Relaxed surfaces of O7Mg6Ti4Hg2 (P-3m1)

Miller indices refer to the conventional cell with roughly a = 3.0 Å, c = 29.0 Å. A slab's termination, or an adsorbate's site, needn't be the most stable one. Unless it was free, the lattice is the bulk crystal's, which may come from another functional.

A (0001) slab (2 Hg, 6 Mg, 7 O and 4 Ti atoms), relaxed in r2SCAN:
19
Lattice="2.9863 0 0 -1.4932 2.5862 0 0 0 41.1436" pbc="T T F"
Hg 1.493 0.862 7.259
Ti 0 1.724 9.775
Ti 1.493 0.862 11.936
O 0 0 13.324
Mg 0 1.724 14.511
O 1.493 0.862 15.725
Mg 0 0 16.936
O 0 1.724 18.148
Mg 1.493 0.862 19.36
O 0 0 20.572
Mg 0 1.724 21.784
O 1.493 0.862 22.995
Mg 0 0 24.207
O 0 1.724 25.419
Mg 1.493 0.862 26.632
O 0 0 27.82
Ti 0 1.724 29.208
Ti 1.493 0.862 31.369
Hg 0 1.724 33.884
